Relaxed structures: R3m InSe(0001) on Fdd2 Ag2O3(110)

4 cells of InSe(0001) on 2 of Ag2O3(110), with [10-10] along [001]; the film is strained by +4.0% and +3.3% in the plane and −2.4% along its normal. The learned potential PET-MAD placed the film on the substrate, for up to three pairs of terminations. DFT then relaxed up to 6 Å on each side of the interface, with the rest of the substrate held and the rest of the film rigid, and the same atoms of each slab alone.

The interface (48 Ag, 24 In, 72 O and 24 Se atoms), relaxed in r2SCAN+rVV10:
168
Lattice="7.2418 0 0 0 8.3094 0 0 0 60.48" pbc="T T F"
O 3.3 2.692 6.503
O 6.921 2.692 6.503
Ag 1.516 2.508 7.216
Ag 5.137 2.508 7.216
O 1.356 4.848 7.81
O 4.977 4.848 7.81
O 2.186 0.571 7.99
O 5.807 0.571 7.99
Ag 1.597 6.896 8.056
Ag 5.217 6.896 8.056
O 0.461 2.494 9.138
O 4.081 2.494 9.138
Ag 3.594 4.428 9.193
Ag 7.215 4.428 9.193
O 3.266 6.417 9.32
O 6.887 6.417 9.32
Ag 2.681 1.221 9.84
Ag 6.302 1.221 9.84
O 1.444 8.162 10.551
O 5.065 8.162 10.551
O 2.31 4.089 10.653
O 5.931 4.089 10.653
Ag 2.726 6.855 11.255
Ag 6.347 6.855 11.255
O 3.204 1.684 11.787
O 6.824 1.684 11.787
Ag 0.004 3.645 12.034
Ag 3.625 3.645 12.034
O 0.492 5.615 12.083
O 4.112 5.615 12.083
O 2.302 7.492 13.144
O 5.923 7.492 13.144
Ag 1.815 1.153 13.193
Ag 5.436 1.153 13.193
O 1.397 3.11 13.424
O 5.018 3.11 13.424
Ag 0.909 6.242 13.952
Ag 4.53 6.242 13.952
O 0.562 0.748 14.647
O 4.183 0.748 14.647
O 3.278 4.902 14.647
O 6.899 4.902 14.647
Ag 0.909 3.563 15.341
Ag 4.53 3.563 15.341
O 1.397 6.694 15.87
O 5.018 6.694 15.87
Ag 1.815 0.343 16.1
Ag 5.436 0.343 16.1
O 2.302 2.312 16.15
O 5.923 2.312 16.15
O 0.492 4.189 17.21
O 4.112 4.189 17.21
Ag 0.004 6.159 17.26
Ag 3.625 6.159 17.26
O 3.207 8.117 17.49
O 6.828 8.117 17.49
Ag 2.72 2.939 18.019
Ag 6.341 2.939 18.019
O 1.468 1.599 18.713
O 5.089 1.599 18.713
O 2.373 5.754 18.713
O 5.994 5.754 18.713
Ag 2.72 0.26 19.407
Ag 6.341 0.26 19.407
O 3.207 3.391 19.936
O 6.828 3.391 19.936
Ag 0.004 5.349 20.166
Ag 3.625 5.349 20.166
O 0.492 7.319 20.216
O 4.112 7.319 20.216
O 2.302 0.887 21.276
O 5.923 0.887 21.276
Ag 1.815 2.856 21.326
Ag 5.436 2.856 21.326
O 1.397 4.814 21.556
O 5.018 4.814 21.556
Ag 0.909 7.945 22.085
Ag 4.53 7.945 22.085
O 0.562 2.451 22.78
O 4.183 2.451 22.78
O 3.278 6.606 22.78
O 6.899 6.606 22.78
Ag 0.909 5.266 23.474
Ag 4.53 5.266 23.474
O 1.397 0.088 24.003
O 5.018 0.088 24.003
Ag 1.815 2.046 24.233
Ag 5.436 2.046 24.233
O 2.302 4.016 24.283
O 5.923 4.016 24.283
O 0.515 5.902 25.334
O 4.12 5.885 25.339
Ag 3.61 7.852 25.375
Ag 7.24 7.872 25.37
O 3.208 1.5 25.618
O 6.793 1.526 25.635
Ag 2.756 4.648 26.176
Ag 6.357 4.695 26.163
O 5.984 7.395 26.787
O 2.345 7.456 26.818
O 5.062 3.439 26.919
O 1.499 3.325 26.987
Ag 2.786 1.896 27.549
Ag 6.264 2.019 27.532
O 3.169 5.129 28.082
O 6.881 5.203 28.169
O 0.375 0.801 28.307
Ag 3.609 7.036 28.265
Ag 7.219 7.192 28.284
O 4.117 0.649 28.381
Ag 1.21 4.082 29.02
O 2.52 2.576 29.449
O 5.948 2.686 29.428
Ag 5.254 4.602 29.474
O 4.853 6.522 29.713
O 1.296 7.077 29.911
Ag 0.577 1.438 30.344
Ag 4.187 1.411 30.361
O 1.268 4.765 31.239
Se 0.582 6.406 31.323
O 4.802 4.342 31.737
Se 3.724 3.025 32.273
Se 4.26 7.644 32.271
Se 0.471 1.504 32.79
In 5.665 5.502 33.338
In 1.136 4.06 33.36
In 1.896 7.555 33.509
In 5.224 1.308 33.706
In 1.583 3.558 36.198
In 5.145 5.585 36.187
In 1.555 7.644 36.33
In 5.173 1.449 36.42
Se 0.347 1.442 37.472
Se 3.968 3.519 37.472
Se 0.347 5.597 37.472
Se 3.968 7.674 37.472
Se 2.76 1.448 40.525
Se 6.38 3.525 40.525
Se 2.76 5.603 40.525
Se 6.38 7.68 40.525
In 0.35 1.448 41.716
In 3.971 3.525 41.716
In 0.35 5.603 41.716
In 3.971 7.68 41.716
In 0.352 1.442 44.511
In 3.973 3.52 44.511
In 0.352 5.597 44.511
In 3.973 7.674 44.511
Se 2.761 1.442 45.7
Se 6.382 3.519 45.7
Se 2.761 5.597 45.7
Se 6.382 7.674 45.7
Se 5.174 1.448 48.754
Se 1.553 3.525 48.754
Se 5.174 5.603 48.754
Se 1.553 7.68 48.754
In 2.764 1.448 49.944
In 6.385 3.525 49.944
In 2.764 5.603 49.944
In 6.385 7.68 49.944
In 2.76 1.443 52.746
In 6.381 3.52 52.746
In 2.76 5.598 52.746
In 6.381 7.675 52.746
Se 5.169 1.442 53.937
Se 1.548 3.52 53.937
Se 5.169 5.597 53.937
Se 1.548 7.675 53.937

The strained slab of R3m InSe(0001) alone (24 In and 24 Se atoms), relaxed in r2SCAN+rVV10:
48
Lattice="7.2418 0 0 0 8.3094 0 0 0 35.84" pbc="T T F"
Se 0.565 1.529 7.101
Se 4.186 3.606 7.101
Se 0.565 5.684 7.101
Se 4.186 7.761 7.101
In 5.398 1.528 8.291
In 1.777 3.607 8.291
In 5.398 5.684 8.291
In 1.777 7.762 8.291
In 5.395 1.53 11.09
In 1.774 3.607 11.09
In 5.396 5.685 11.089
In 1.774 7.762 11.09
Se 0.562 1.531 12.274
Se 4.183 3.608 12.274
Se 0.562 5.685 12.274
Se 4.183 7.763 12.274
Se 2.974 1.536 15.328
Se 6.595 3.614 15.328
Se 2.974 5.691 15.328
Se 6.595 7.769 15.328
In 0.565 1.536 16.518
In 4.186 3.614 16.518
In 0.565 5.691 16.518
In 4.186 7.769 16.518
In 0.567 1.531 19.314
In 4.188 3.608 19.314
In 0.567 5.686 19.314
In 4.188 7.763 19.314
Se 2.976 1.531 20.502
Se 6.597 3.608 20.502
Se 2.976 5.685 20.502
Se 6.597 7.763 20.502
Se 5.389 1.536 23.556
Se 1.768 3.614 23.556
Se 5.389 5.691 23.556
Se 1.768 7.769 23.556
In 2.979 1.536 24.747
In 6.6 3.614 24.747
In 2.979 5.691 24.747
In 6.6 7.769 24.747
In 2.975 1.531 27.548
In 6.596 3.609 27.548
In 2.975 5.686 27.548
In 6.596 7.763 27.548
Se 5.384 1.531 28.739
Se 1.763 3.608 28.739
Se 5.384 5.686 28.739
Se 1.763 7.763 28.739
